Relaxed crystal structures

TaV2N3 (C2/m), relaxed in r2SCAN:
{"group": "C2/m", "cell": {"a": 9.512, "b": 4.282, "c": 3.056, "beta": 108.34}, "sites": [["Ta", "2a", 0, 0, 0], ["V", "4i", 0.3266, 0, 0.2902], ["N", "2b", 0, 0.5, 0], ["N", "4i", 0.1648, 0, 0.6454]]}

NbN (Fm-3m), relaxed in r2SCAN:
{"group": "Fm-3m", "cell": {"a": 4.41}, "sites": [["Nb", "4a", 0, 0, 0], ["N", "4b", 0.5, 0.5, 0.5]]}
